Relaxed surfaces of Al (Pm)

Miller indices refer to the conventional cell with roughly a = 19.5 Å, b = 2.8 Å, c = 25.2 Å, beta = 93.8°. A slab's termination, or an adsorbate's site, needn't be the most stable one. Unless it was free, the lattice is the bulk crystal's, which may come from another functional.

A (001) slab (Al77), relaxed in r2SCAN with the first 56 atoms held:
77
Lattice="2.8099 0 0 0 19.4655 0 0 0 36.9481" pbc="T T F"
Al 0 1.716 11.36
Al 1.405 4.112 11.427
Al 0 6.504 11.415
Al 1.405 8.892 11.414
Al 0 11.278 11.418
Al 1.405 13.669 11.376
Al 0 16.19 11.499
Al 1.405 18.674 11.472
Al 1.405 0.841 13.711
Al 0 12.957 13.743
Al 0 3.264 13.756
Al 1.405 5.694 13.762
Al 0 8.112 13.759
Al 1.405 10.531 13.758
Al 1.405 15.38 13.759
Al 0 17.845 13.77
Al 0 0.003 16.048
Al 1.405 2.427 16.056
Al 0 4.863 16.061
Al 1.405 7.301 16.067
Al 0 9.735 16.065
Al 1.405 12.163 16.061
Al 0 14.597 16.068
Al 1.405 17.026 16.062
Al 0 1.616 18.379
Al 1.405 4.048 18.377
Al 0 6.483 18.385
Al 1.405 8.921 18.384
Al 0 11.354 18.383
Al 1.405 13.79 18.382
Al 0 16.219 18.376
Al 1.405 18.65 18.365
Al 1.405 0.798 20.683
Al 0 3.236 20.685
Al 1.405 5.67 20.689
Al 0 8.104 20.691
Al 1.405 10.54 20.696
Al 0 12.975 20.696
Al 1.405 15.405 20.692
Al 0 17.833 20.685
Al 1.405 2.42 22.995
Al 0 4.856 22.998
Al 1.405 7.293 22.998
Al 0 9.728 23.001
Al 1.405 12.162 23.004
Al 0 14.591 23.011
Al 1.405 17.02 23.002
Al 0 19.452 23.001
Al 0 1.615 25.315
Al 1.405 4.045 25.316
Al 0 6.48 25.317
Al 1.405 8.915 25.322
Al 0 11.352 25.321
Al 1.405 13.781 25.331
Al 0 16.215 25.314
Al 1.405 18.649 25.32
Al 1.405 15.528 6.979
Al 0 17.952 6.959
Al 0 0.053 9.164
Al 0 14.608 9.195
Al 1.405 17.067 9.248
Al 1.405 0.818 27.629
Al 0 3.249 27.635
Al 1.405 5.68 27.636
Al 0 8.11 27.647
Al 1.405 10.543 27.644
Al 0 12.972 27.639
Al 1.405 15.41 27.63
Al 0 17.845 27.624
Al 0 0.012 29.962
Al 1.405 2.445 29.973
Al 0 4.877 29.982
Al 1.405 7.306 29.989
Al 0 9.741 29.987
Al 1.405 12.168 29.984
Al 0 14.604 29.967
Al 1.405 17.043 29.963

A (201) slab (Al154), relaxed in r2SCAN with the first 96 atoms held:
154
Lattice="2.8099 0 0 0 55.3045 0 0 0 33.3265" pbc="T T F"
Al 1.405 41.53 11.204
Al 0 11.553 11.344
Al 0 39.11 11.336
Al 1.405 36.717 11.531
Al 1.405 9.081 11.575
Al 0 6.644 11.768
Al 0 34.291 11.772
Al 1.405 4.198 11.982
Al 1.405 31.849 11.992
Al 0 1.761 12.196
Al 0 29.406 12.206
Al 1.405 26.968 12.418
Al 1.405 54.625 12.407
Al 0 24.523 12.638
Al 0 52.179 12.631
Al 1.405 22.081 12.826
Al 1.405 49.744 12.859
Al 0 19.594 13.018
Al 0 47.293 13.14
Al 0 42.617 13.416
Al 1.405 12.54 13.518
Al 1.405 40.16 13.587
Al 0 10.083 13.776
Al 0 37.724 13.781
Al 1.405 7.646 13.991
Al 1.405 35.299 13.981
Al 0 5.196 14.202
Al 0 32.858 14.202
Al 1.405 2.762 14.414
Al 1.405 30.413 14.417
Al 0 0.324 14.626
Al 0 27.964 14.633
Al 1.405 53.182 14.845
Al 1.405 25.518 14.854
Al 0 23.063 15.052
Al 0 50.745 15.066
Al 1.405 20.567 15.214
Al 1.405 48.286 15.32
Al 0 13.521 15.692
Al 0 41.298 15.824
Al 1.405 11.083 15.979
Al 1.405 38.795 15.998
Al 0 8.652 16.206
Al 0 36.321 16.2
Al 1.405 6.204 16.423
Al 1.405 33.873 16.412
Al 0 3.766 16.632
Al 0 31.422 16.626
Al 1.405 1.33 16.846
Al 1.405 28.976 16.842
Al 0 26.538 17.064
Al 0 54.186 17.063
Al 1.405 24.105 17.292
Al 1.405 51.748 17.272
Al 0 21.705 17.463
Al 0 49.282 17.503
Al 1.405 19.257 17.61
Al 0 16.911 17.788
Al 1.405 14.547 17.853
Al 1.405 42.226 18.034
Al 0 12.098 18.181
Al 0 39.755 18.224
Al 1.405 9.659 18.416
Al 1.405 37.314 18.411
Al 0 7.211 18.638
Al 0 34.864 18.631
Al 1.405 32.427 18.838
Al 1.405 4.768 18.852
Al 0 2.333 19.065
Al 0 29.982 19.057
Al 1.405 27.538 19.283
Al 1.405 55.188 19.282
Al 0 25.105 19.512
Al 0 52.746 19.481
Al 1.405 50.275 19.693
Al 1.405 22.679 19.805
Al 0 20.318 19.884
Al 1.405 17.897 20.068
Al 0 15.477 20.2
Al 0 43.225 20.208
Al 1.405 13.084 20.395
Al 1.405 40.753 20.439
Al 0 10.658 20.636
Al 0 38.316 20.632
Al 1.405 35.87 20.846
Al 1.405 8.217 20.856
Al 0 5.773 21.07
Al 0 33.432 21.06
Al 1.405 3.335 21.282
Al 1.405 30.992 21.271
Al 0 0.891 21.502
Al 0 28.546 21.495
Al 1.405 26.111 21.723
Al 1.405 53.753 21.69
Al 0 51.266 21.882
Al 0 23.661 22.004
Al 0 9.365 7.03
Al 1.405 6.917 7.11
Al 0 4.514 7.285
Al 1.405 2.106 7.495
Al 0 55.009 7.71
Al 1.405 52.595 7.945
Al 0 50.177 8.175
Al 1.405 47.766 8.445
Al 0 45.374 8.609
Al 1.405 42.968 8.782
Al 0 40.538 8.931
Al 1.405 38.109 9.069
Al 1.405 10.51 9.184
Al 0 35.692 9.275
Al 0 8.01 9.376
Al 1.405 5.577 9.541
Al 1.405 33.267 9.523
Al 0 30.837 9.735
Al 0 3.156 9.751
Al 1.405 28.43 9.932
Al 1.405 0.735 9.966
Al 0 26.01 10.159
Al 0 53.614 10.196
Al 1.405 23.602 10.381
Al 1.405 51.182 10.419
Al 0 21.221 10.564
Al 1.405 18.842 10.746
Al 0 48.763 10.67
Al 1.405 46.318 10.949
Al 0 43.969 11.076
Al 0 18.842 22.293
Al 1.405 44.097 22.42
Al 1.405 16.429 22.466
Al 0 41.66 22.633
Al 0 14.029 22.683
Al 1.405 39.245 22.847
Al 1.405 11.641 22.887
Al 0 9.223 23.11
Al 0 36.843 23.077
Al 1.405 6.806 23.325
Al 1.405 34.432 23.301
Al 0 4.391 23.535
Al 0 32.011 23.506
Al 1.405 1.972 23.747
Al 1.405 29.6 23.721
Al 0 27.186 23.916
Al 0 54.871 23.946
Al 1.405 52.42 24.042
Al 1.405 24.704 24.148
Al 0 44.96 24.65
Al 1.405 42.584 24.89
Al 0 40.207 25.087
Al 1.405 37.815 25.338
Al 0 35.424 25.571
Al 1.405 33.043 25.773
Al 0 30.658 25.973
Al 1.405 28.266 26.168
Al 0 25.833 26.288

A (100) slab (Al77), relaxed in r2SCAN with the first 57 atoms held:
77
Lattice="2.8099 0 0 0 25.2404 0 0 0 36.1105" pbc="T T F"
Al 1.405 6.47 11.385
Al 0 15.764 11.559
Al 1.405 24.736 11.755
Al 0 8.827 12.042
Al 1.405 18.172 12.112
Al 0 1.889 12.48
Al 1.405 11.191 12.7
Al 0 20.408 12.881
Al 1.405 4.257 13.156
Al 0 13.553 13.352
Al 1.405 22.667 13.538
Al 0 6.625 13.809
Al 1.405 15.91 13.978
Al 0 25.011 14.26
Al 1.405 8.994 14.466
Al 0 18.219 14.636
Al 1.405 2.078 14.943
Al 0 11.359 15.124
Al 1.405 20.531 15.363
Al 0 4.436 15.584
Al 1.405 13.722 15.774
Al 0 22.862 16.04
Al 1.405 6.797 16.232
Al 0 16.063 16.438
Al 1.405 25.101 16.796
Al 0 9.163 16.889
Al 1.405 18.412 17.112
Al 0 2.235 17.373
Al 1.405 11.533 17.549
Al 0 20.772 17.815
Al 1.405 4.593 18.013
Al 0 13.899 18.211
Al 0 6.961 18.659
Al 1.405 16.287 18.89
Al 0 0.007 19.199
Al 1.405 9.327 19.314
Al 0 18.691 19.606
Al 1.405 2.4 19.797
Al 0 11.682 19.976
Al 0 4.76 20.439
Al 1.405 14.053 20.63
Al 1.405 7.129 21.087
Al 0 16.404 21.312
Al 1.405 0.172 21.589
Al 0 9.488 21.747
Al 1.405 18.784 22.002
Al 0 2.562 22.215
Al 1.405 11.846 22.402
Al 1.405 4.922 22.863
Al 0 14.211 23.061
Al 0 7.289 23.517
Al 1.405 16.56 23.736
Al 0 0.337 23.982
Al 1.405 9.647 24.175
Al 0 18.956 24.388
Al 1.405 2.727 24.632
Al 0 12 24.832
Al 1.405 24.793 6.968
Al 0 1.838 7.64
Al 1.405 4.112 8.312
Al 0 6.425 8.935
Al 0 24.777 9.369
Al 1.405 8.748 9.58
Al 1.405 1.862 10.089
Al 0 11.067 10.239
Al 0 4.162 10.756
Al 1.405 13.411 10.894
Al 0 5.085 25.321
Al 1.405 14.313 25.466
Al 1.405 7.425 25.981
Al 0 16.638 26.114
Al 0 9.741 26.641
Al 1.405 18.986 26.772
Al 1.405 12.065 27.285
Al 0 14.398 27.9
Al 1.405 16.691 28.555
Al 0 18.998 29.165

A (001) slab (Al77), relaxed in r2SCAN with the first 56 atoms held:
77
Lattice="2.8099 0 0 0 19.4655 0 0 0 36.9274" pbc="T T F"
Al 1.405 0.841 11.507
Al 0 12.957 11.539
Al 0 3.264 11.552
Al 1.405 5.694 11.559
Al 0 8.112 11.555
Al 1.405 10.531 11.554
Al 1.405 15.38 11.555
Al 0 17.845 11.567
Al 0 0.003 13.844
Al 1.405 2.427 13.852
Al 0 4.863 13.858
Al 1.405 7.301 13.863
Al 0 9.735 13.862
Al 1.405 12.163 13.857
Al 0 14.597 13.864
Al 1.405 17.026 13.858
Al 0 1.616 16.175
Al 1.405 4.048 16.173
Al 0 6.483 16.182
Al 1.405 8.921 16.181
Al 0 11.354 16.179
Al 1.405 13.79 16.178
Al 0 16.219 16.173
Al 1.405 18.65 16.161
Al 1.405 0.798 18.479
Al 0 3.236 18.482
Al 1.405 5.67 18.486
Al 0 8.104 18.487
Al 1.405 10.54 18.492
Al 0 12.975 18.492
Al 1.405 15.405 18.488
Al 0 17.833 18.481
Al 1.405 2.42 20.791
Al 0 4.856 20.794
Al 1.405 7.293 20.795
Al 0 9.728 20.797
Al 1.405 12.162 20.801
Al 0 14.591 20.808
Al 1.405 17.02 20.798
Al 0 19.452 20.797
Al 0 1.615 23.112
Al 1.405 4.045 23.112
Al 0 6.48 23.113
Al 1.405 8.915 23.118
Al 0 11.352 23.117
Al 1.405 13.781 23.127
Al 0 16.215 23.11
Al 1.405 18.649 23.116
Al 1.405 0.817 25.423
Al 0 3.241 25.423
Al 1.405 5.664 25.421
Al 0 8.088 25.424
Al 1.405 10.515 25.42
Al 0 12.948 25.444
Al 1.405 15.418 25.42
Al 0 17.853 25.426
Al 0 14.687 6.976
Al 1.405 17.076 6.976
Al 0 19.454 6.972
Al 0 1.672 9.143
Al 1.405 4.078 9.215
Al 0 6.482 9.21
Al 1.405 8.877 9.204
Al 0 11.273 9.212
Al 1.405 13.672 9.184
Al 0 16.173 9.295
Al 1.405 18.629 9.282
Al 0 0.076 27.749
Al 0 14.613 27.669
Al 1.405 2.476 27.771
Al 0 4.874 27.771
Al 1.405 7.279 27.767
Al 0 9.681 27.763
Al 1.405 12.085 27.806
Al 1.405 17.14 27.78
Al 1.405 13.713 29.961
Al 0 16.11 29.966

A (201) slab (Al154), relaxed in r2SCAN with the first 78 atoms held:
154
Lattice="2.8099 0 0 0 55.3045 0 0 0 31.2754" pbc="T T F"
Al 0 20.318 11.152
Al 1.405 17.897 11.336
Al 0 15.477 11.468
Al 0 43.225 11.475
Al 1.405 13.084 11.663
Al 1.405 40.753 11.707
Al 0 10.658 11.904
Al 0 38.316 11.899
Al 1.405 8.217 12.124
Al 1.405 35.87 12.113
Al 0 5.773 12.338
Al 0 33.432 12.327
Al 1.405 30.992 12.539
Al 1.405 3.335 12.55
Al 0 0.891 12.769
Al 0 28.546 12.763
Al 1.405 26.111 12.991
Al 1.405 53.753 12.958
Al 0 51.266 13.15
Al 0 23.661 13.272
Al 0 18.984 13.547
Al 1.405 44.212 13.65
Al 1.405 16.527 13.719
Al 0 14.091 13.912
Al 0 41.755 13.908
Al 1.405 11.666 14.113
Al 1.405 39.317 14.123
Al 0 9.225 14.334
Al 0 36.868 14.334
Al 1.405 6.78 14.549
Al 1.405 34.434 14.546
Al 0 4.332 14.765
Al 0 31.995 14.757
Al 1.405 1.885 14.985
Al 1.405 29.549 14.977
Al 0 27.112 15.198
Al 0 54.735 15.184
Al 1.405 52.239 15.346
Al 1.405 24.654 15.451
Al 0 45.193 15.824
Al 0 17.665 15.956
Al 1.405 15.162 16.129
Al 1.405 42.754 16.111
Al 0 12.688 16.332
Al 0 40.324 16.338
Al 1.405 10.24 16.544
Al 1.405 37.876 16.555
Al 0 7.79 16.758
Al 0 35.438 16.763
Al 1.405 5.343 16.974
Al 1.405 33.001 16.977
Al 0 2.905 17.195
Al 0 30.554 17.195
Al 1.405 0.472 17.423
Al 1.405 28.115 17.404
Al 0 25.65 17.634
Al 0 53.376 17.595
Al 1.405 50.928 17.742
Al 0 48.583 17.92
Al 1.405 46.219 17.985
Al 1.405 18.593 18.166
Al 0 43.77 18.313
Al 0 16.122 18.356
Al 1.405 13.682 18.543
Al 1.405 41.331 18.548
Al 0 11.231 18.763
Al 0 38.882 18.77
Al 1.405 8.795 18.97
Al 1.405 36.439 18.984
Al 0 6.349 19.189
Al 0 34.005 19.197
Al 1.405 3.905 19.414
Al 1.405 31.555 19.414
Al 0 1.472 19.644
Al 0 29.113 19.613
Al 1.405 26.643 19.825
Al 1.405 54.351 19.937
Al 0 51.989 20.016
Al 0 13.361 7.053
Al 1.405 10.963 7.22
Al 1.405 38.594 7.242
Al 0 41.041 7.161
Al 0 8.577 7.427
Al 0 36.189 7.419
Al 1.405 6.192 7.645
Al 1.405 33.78 7.63
Al 0 3.801 7.834
Al 0 31.38 7.845
Al 1.405 1.411 8.077
Al 1.405 28.966 8.075
Al 0 26.55 8.305
Al 0 54.329 8.317
Al 1.405 51.952 8.5
Al 1.405 24.146 8.578
Al 0 21.764 8.726
Al 0 49.575 8.699
Al 1.405 19.364 8.876
Al 0 16.963 9.067
Al 1.405 14.562 9.163
Al 1.405 42.183 9.316
Al 0 12.063 9.462
Al 0 39.684 9.508
Al 1.405 9.638 9.673
Al 1.405 37.251 9.674
Al 0 7.218 9.891
Al 0 34.829 9.885
Al 1.405 4.786 10.101
Al 1.405 32.407 10.099
Al 0 2.371 10.33
Al 0 29.98 10.328
Al 1.405 27.547 10.551
Al 1.405 55.261 10.563
Al 0 25.123 10.804
Al 0 52.851 10.761
Al 1.405 50.403 10.942
Al 1.405 22.674 11.086
Al 1.405 49.519 20.169
Al 0 47.09 20.3
Al 0 19.47 20.371
Al 1.405 44.71 20.519
Al 1.405 17.029 20.561
Al 0 14.615 20.753
Al 0 42.302 20.773
Al 1.405 12.209 20.986
Al 1.405 39.877 20.986
Al 0 9.797 21.208
Al 0 37.46 21.209
Al 1.405 7.374 21.412
Al 1.405 35.036 21.428
Al 0 4.964 21.635
Al 0 32.614 21.639
Al 1.405 2.556 21.837
Al 1.405 30.185 21.807
Al 0 27.678 21.994
Al 0 0.092 22.094
Al 0 50.485 22.393
Al 1.405 20.328 22.6
Al 1.405 48.075 22.564
Al 0 17.947 22.817
Al 0 45.683 22.798
Al 1.405 15.567 22.989
Al 1.405 43.301 23.021
Al 0 13.181 23.245
Al 0 40.893 23.246
Al 1.405 10.793 23.478
Al 1.405 38.488 23.467
Al 0 8.409 23.668
Al 0 36.084 23.682
Al 1.405 6.035 23.886
Al 1.405 33.674 23.896
Al 0 3.648 24.084
Al 0 31.274 24.075
Al 1.405 1.231 24.224
Al 1.405 28.828 24.15

A (301) slab (Al154), relaxed in r2SCAN with the first 57 atoms held:
154
Lattice="2.8099 0 0 0 79.4334 0 0 0 26.0205" pbc="T T F"
Al 1.405 48.24 10.842
Al 0 50.684 10.822
Al 1.405 53.127 10.865
Al 0 55.581 10.914
Al 1.405 58.036 10.969
Al 0 60.48 11.036
Al 1.405 62.94 11.09
Al 0 65.386 11.176
Al 1.405 67.863 11.264
Al 0 74.934 11.523
Al 0 0.423 11.633
Al 1.405 77.41 11.569
Al 1.405 2.88 11.69
Al 0 5.325 11.75
Al 1.405 7.771 11.814
Al 0 10.228 11.872
Al 1.405 12.669 11.917
Al 0 15.124 11.905
Al 1.405 22.179 12.215
Al 0 24.678 12.333
Al 1.405 27.139 12.41
Al 0 29.595 12.464
Al 1.405 32.052 12.522
Al 0 34.506 12.581
Al 1.405 36.957 12.634
Al 0 39.389 12.706
Al 1.405 41.832 12.785
Al 0 44.292 12.889
Al 0 48.97 13.137
Al 1.405 51.437 13.131
Al 0 53.882 13.177
Al 1.405 56.338 13.226
Al 0 58.786 13.289
Al 1.405 61.233 13.348
Al 0 63.687 13.409
Al 1.405 66.13 13.489
Al 0 68.613 13.535
Al 1.405 75.677 13.811
Al 0 78.155 13.876
Al 1.405 1.171 13.951
Al 0 3.63 14.008
Al 1.405 6.073 14.068
Al 0 8.524 14.128
Al 1.405 10.982 14.181
Al 0 13.432 14.219
Al 1.405 15.903 14.166
Al 0 18.259 14.365
Al 1.405 20.61 14.451
Al 0 23.059 14.578
Al 1.405 25.463 14.675
Al 0 27.907 14.72
Al 1.405 30.354 14.772
Al 0 32.81 14.83
Al 1.405 35.268 14.891
Al 0 37.725 14.954
Al 1.405 40.206 15.028
Al 0 42.712 15.135
Al 0 73.716 6.922
Al 1.405 76.098 6.932
Al 1.405 1.445 7.027
Al 0 78.475 6.99
Al 0 3.856 7.057
Al 1.405 6.243 7.115
Al 0 8.633 7.18
Al 1.405 11.015 7.267
Al 0 13.453 7.39
Al 1.405 21.139 7.527
Al 0 23.516 7.603
Al 1.405 25.877 7.715
Al 0 28.27 7.752
Al 1.405 30.681 7.795
Al 0 33.091 7.884
Al 1.405 35.498 7.938
Al 0 37.917 7.992
Al 1.405 40.335 8.072
Al 0 42.749 8.194
Al 1.405 45.177 8.329
Al 0 47.582 8.404
Al 1.405 49.973 8.495
Al 0 52.421 8.506
Al 1.405 54.838 8.556
Al 0 57.292 8.62
Al 1.405 59.723 8.679
Al 0 62.131 8.724
Al 1.405 64.548 8.804
Al 0 66.972 8.969
Al 1.405 74.305 9.233
Al 0 76.751 9.277
Al 1.405 79.174 9.331
Al 0 2.158 9.371
Al 1.405 4.59 9.416
Al 0 7.015 9.478
Al 1.405 9.432 9.543
Al 0 11.855 9.614
Al 1.405 14.329 9.644
Al 0 21.701 9.86
Al 1.405 24.123 9.991
Al 0 26.524 10.081
Al 1.405 28.938 10.117
Al 0 31.362 10.176
Al 1.405 33.796 10.241
Al 0 36.221 10.302
Al 1.405 38.65 10.37
Al 0 41.056 10.443
Al 1.405 43.474 10.566
Al 0 45.91 10.713
Al 1.405 49.815 15.392
Al 0 52.286 15.449
Al 1.405 54.691 15.519
Al 0 57.105 15.57
Al 1.405 59.535 15.631
Al 0 61.963 15.682
Al 1.405 64.37 15.736
Al 0 66.787 15.776
Al 1.405 69.214 15.834
Al 0 76.46 16.101
Al 1.405 78.952 16.176
Al 0 1.958 16.277
Al 1.405 4.382 16.342
Al 0 6.818 16.389
Al 1.405 9.256 16.438
Al 0 11.691 16.498
Al 1.405 14.116 16.511
Al 0 16.514 16.563
Al 1.405 18.944 16.702
Al 0 21.43 16.88
Al 1.405 23.834 16.965
Al 0 26.231 17.028
Al 1.405 28.651 17.091
Al 0 31.073 17.121
Al 1.405 33.502 17.193
Al 0 35.908 17.269
Al 1.405 38.303 17.314
Al 0 40.661 17.415
Al 1.405 43.017 17.521
Al 0 50.691 17.679
Al 1.405 53.1 17.829
Al 0 55.489 17.888
Al 1.405 57.867 17.929
Al 0 60.253 18.007
Al 1.405 62.659 18.069
Al 0 65.036 18.088
Al 1.405 67.413 18.127
Al 0 69.794 18.156
Al 1.405 77.345 18.37
Al 0 0.36 18.537
Al 1.405 2.748 18.639
Al 0 5.161 18.699
Al 1.405 7.582 18.735
Al 0 9.996 18.785
Al 1.405 12.421 18.844
Al 0 14.821 18.873
Al 1.405 17.227 18.923
Al 0 19.632 19.014

A (401) slab (Al231), relaxed in r2SCAN with the first 92 atoms held:
231
Lattice="2.8099 0 0 0 104.0907 0 0 0 28.1183" pbc="T T F"
Al 0 93.367 11.238
Al 0 15.277 11.266
Al 0 41.318 11.28
Al 0 67.334 11.263
Al 1.405 95.836 11.331
Al 1.405 69.799 11.427
Al 1.405 17.71 11.49
Al 1.405 43.786 11.514
Al 0 20.16 11.739
Al 0 98.176 11.67
Al 1.405 100.518 11.894
Al 0 76.835 12.136
Al 0 50.829 12.192
Al 0 102.955 12.166
Al 0 24.815 12.264
Al 1.405 1.259 12.406
Al 1.405 27.278 12.405
Al 1.405 53.298 12.385
Al 1.405 79.318 12.371
Al 0 3.695 12.596
Al 0 29.716 12.595
Al 0 55.737 12.594
Al 0 81.757 12.601
Al 1.405 6.135 12.792
Al 1.405 32.165 12.79
Al 1.405 58.186 12.797
Al 1.405 84.203 12.801
Al 0 8.583 12.996
Al 0 34.605 12.998
Al 0 60.623 13.001
Al 0 86.642 13.007
Al 1.405 11.034 13.202
Al 1.405 37.044 13.202
Al 1.405 63.061 13.211
Al 1.405 89.086 13.212
Al 0 13.482 13.411
Al 0 39.49 13.408
Al 0 65.51 13.414
Al 0 91.529 13.411
Al 1.405 15.954 13.633
Al 1.405 41.924 13.633
Al 1.405 67.944 13.604
Al 1.405 93.961 13.587
Al 0 70.396 13.737
Al 0 44.4 13.826
Al 0 96.352 13.802
Al 0 18.45 13.888
Al 1.405 98.759 14.085
Al 0 101.176 14.315
Al 1.405 51.435 14.52
Al 1.405 77.42 14.465
Al 1.405 25.423 14.581
Al 1.405 103.517 14.64
Al 0 53.905 14.732
Al 0 79.907 14.731
Al 0 1.866 14.764
Al 0 27.889 14.75
Al 1.405 30.328 14.947
Al 1.405 4.302 14.952
Al 1.405 56.346 14.952
Al 1.405 82.36 14.954
Al 0 6.749 15.146
Al 0 32.775 15.147
Al 0 58.796 15.155
Al 0 84.808 15.153
Al 1.405 9.196 15.347
Al 1.405 35.214 15.354
Al 1.405 61.232 15.36
Al 1.405 87.257 15.357
Al 0 11.633 15.558
Al 0 37.649 15.56
Al 0 63.675 15.565
Al 0 89.704 15.562
Al 1.405 14.085 15.759
Al 1.405 40.099 15.769
Al 1.405 66.126 15.763
Al 1.405 92.147 15.76
Al 0 68.569 15.947
Al 0 16.521 15.99
Al 0 42.537 15.973
Al 1.405 71.039 16.041
Al 0 94.571 15.975
Al 1.405 45.002 16.137
Al 1.405 18.988 16.224
Al 1.405 97.004 16.199
Al 0 73.379 16.379
Al 0 99.454 16.449
Al 1.405 75.721 16.603
Al 0 52.038 16.845
Al 0 26.032 16.902
Al 0 78.158 16.875
Al 0 0.018 16.973
Al 0 18.951 7.023
Al 1.405 21.357 7.298
Al 0 102.017 7.415
Al 0 23.75 7.497
Al 0 49.904 7.524
Al 0 75.949 7.471
Al 1.405 0.286 7.653
Al 1.405 26.132 7.71
Al 1.405 52.28 7.677
Al 1.405 78.319 7.66
Al 0 2.64 7.872
Al 0 28.551 7.864
Al 0 54.649 7.876
Al 0 80.686 7.89
Al 1.405 5.029 8.052
Al 1.405 30.977 8.062
Al 1.405 57.049 8.056
Al 1.405 83.081 8.067
Al 0 7.429 8.241
Al 0 59.457 8.232
Al 0 85.481 8.247
Al 0 33.397 8.253
Al 1.405 9.836 8.446
Al 1.405 35.808 8.431
Al 1.405 61.841 8.435
Al 1.405 87.869 8.455
Al 0 12.25 8.647
Al 0 38.22 8.64
Al 0 64.23 8.643
Al 0 90.249 8.655
Al 1.405 14.624 8.877
Al 1.405 40.605 8.884
Al 1.405 66.608 8.874
Al 1.405 92.635 8.856
Al 0 17.024 9.039
Al 0 69.041 9.128
Al 0 95.036 9.051
Al 0 43.048 9.19
Al 1.405 19.496 9.398
Al 0 21.944 9.714
Al 1.405 76.374 9.81
Al 1.405 102.338 9.791
Al 1.405 24.281 9.94
Al 1.405 50.346 9.866
Al 0 0.717 10.047
Al 0 78.815 10.044
Al 0 26.71 10.072
Al 0 52.787 10.056
Al 1.405 29.138 10.245
Al 1.405 3.153 10.252
Al 1.405 55.204 10.255
Al 1.405 81.223 10.265
Al 0 5.574 10.442
Al 0 31.574 10.443
Al 0 57.616 10.439
Al 0 83.639 10.45
Al 1.405 7.995 10.632
Al 1.405 34.014 10.633
Al 1.405 60.046 10.628
Al 1.405 86.062 10.64
Al 0 10.433 10.833
Al 0 36.447 10.832
Al 0 62.47 10.837
Al 0 88.497 10.843
Al 1.405 38.872 11.04
Al 1.405 64.891 11.048
Al 1.405 90.928 11.043
Al 1.405 12.854 11.056
Al 1.405 2.515 17.112
Al 1.405 28.539 17.084
Al 1.405 54.542 17.07
Al 1.405 80.572 17.093
Al 0 4.937 17.317
Al 0 30.971 17.313
Al 0 56.98 17.319
Al 0 82.988 17.315
Al 1.405 7.354 17.507
Al 1.405 33.379 17.521
Al 1.405 59.4 17.529
Al 1.405 85.406 17.519
Al 0 9.779 17.712
Al 0 35.801 17.731
Al 0 61.832 17.722
Al 0 87.843 17.721
Al 1.405 12.212 17.913
Al 1.405 38.227 17.921
Al 1.405 64.263 17.916
Al 1.405 90.267 17.915
Al 0 14.623 18.095
Al 0 40.641 18.103
Al 0 66.693 18.117
Al 0 92.697 18.107
Al 1.405 17.031 18.324
Al 1.405 43.06 18.292
Al 1.405 69.113 18.276
Al 1.405 95.148 18.321
Al 0 45.503 18.46
Al 0 71.505 18.469
Al 0 19.468 18.551
Al 0 97.61 18.569
Al 1.405 73.923 18.753
Al 0 76.394 19.08
Al 1.405 26.812 19.195
Al 1.405 52.808 19.16
Al 1.405 0.801 19.256
Al 1.405 78.798 19.268
Al 0 3.223 19.504
Al 0 29.242 19.479
Al 0 55.246 19.476
Al 0 81.2 19.501
Al 1.405 5.608 19.707
Al 1.405 31.623 19.716
Al 1.405 57.627 19.722
Al 1.405 83.591 19.72
Al 0 7.984 19.904
Al 0 34.011 19.926
Al 0 60.037 19.929
Al 0 86.01 19.908
Al 1.405 10.376 20.108
Al 1.405 36.393 20.128
Al 1.405 62.455 20.109
Al 1.405 88.414 20.109
Al 0 12.779 20.298
Al 0 38.795 20.308
Al 0 64.864 20.302
Al 0 90.82 20.305
Al 1.405 15.18 20.469
Al 1.405 41.202 20.473
Al 1.405 67.282 20.502
Al 1.405 93.212 20.484
Al 0 17.543 20.707
Al 0 43.579 20.659
Al 0 69.677 20.677
Al 0 95.556 20.719
Al 1.405 45.96 20.798
Al 1.405 19.917 20.888
Al 1.405 72.076 20.866
Al 1.405 97.917 20.946
Al 0 74.472 21.105

A (100) slab (Al77), relaxed in r2SCAN with the first 57 atoms held:
77
Lattice="2.8099 0 0 0 25.2404 0 0 0 36.13" pbc="T T F"
Al 0 6.311 11.357
Al 1.405 15.587 11.54
Al 0 24.596 11.757
Al 1.405 8.665 12.013
Al 0 17.971 12.128
Al 1.405 1.751 12.451
Al 0 11.027 12.67
Al 0 4.104 13.132
Al 1.405 13.398 13.322
Al 1.405 6.47 13.785
Al 0 15.764 13.959
Al 1.405 24.736 14.155
Al 0 8.827 14.442
Al 1.405 18.172 14.512
Al 0 1.889 14.88
Al 1.405 11.191 15.1
Al 0 20.408 15.281
Al 1.405 4.257 15.556
Al 0 13.553 15.751
Al 1.405 22.667 15.938
Al 0 6.625 16.209
Al 1.405 15.91 16.378
Al 0 25.011 16.66
Al 1.405 8.994 16.866
Al 0 18.219 17.035
Al 1.405 2.078 17.343
Al 0 11.359 17.524
Al 1.405 20.531 17.762
Al 0 4.436 17.984
Al 1.405 13.722 18.174
Al 0 22.862 18.44
Al 1.405 6.797 18.632
Al 0 16.063 18.838
Al 1.405 25.101 19.195
Al 0 9.163 19.289
Al 1.405 18.412 19.512
Al 0 2.235 19.773
Al 1.405 11.533 19.949
Al 0 20.772 20.215
Al 1.405 4.593 20.412
Al 0 13.899 20.611
Al 0 6.961 21.059
Al 1.405 16.287 21.29
Al 0 0.007 21.599
Al 1.405 9.327 21.713
Al 0 18.691 22.006
Al 1.405 2.4 22.197
Al 0 11.682 22.375
Al 0 4.76 22.838
Al 1.405 14.053 23.03
Al 1.405 7.129 23.487
Al 0 16.404 23.711
Al 1.405 0.172 23.988
Al 0 9.488 24.146
Al 1.405 18.784 24.402
Al 0 2.562 24.615
Al 1.405 11.846 24.802
Al 0 24.577 6.994
Al 1.405 1.634 7.638
Al 0 3.927 8.296
Al 1.405 6.247 8.913
Al 1.405 24.563 9.384
Al 0 8.575 9.552
Al 0 1.671 10.07
Al 1.405 10.897 10.22
Al 1.405 3.989 10.727
Al 0 13.236 10.866
Al 1.405 4.927 25.298
Al 0 14.161 25.433
Al 0 7.26 25.943
Al 1.405 16.475 26.099
Al 1.405 9.58 26.612
Al 0 18.817 26.779
Al 0 11.904 27.249
Al 1.405 14.233 27.857
Al 0 16.519 28.537
Al 1.405 18.822 29.167
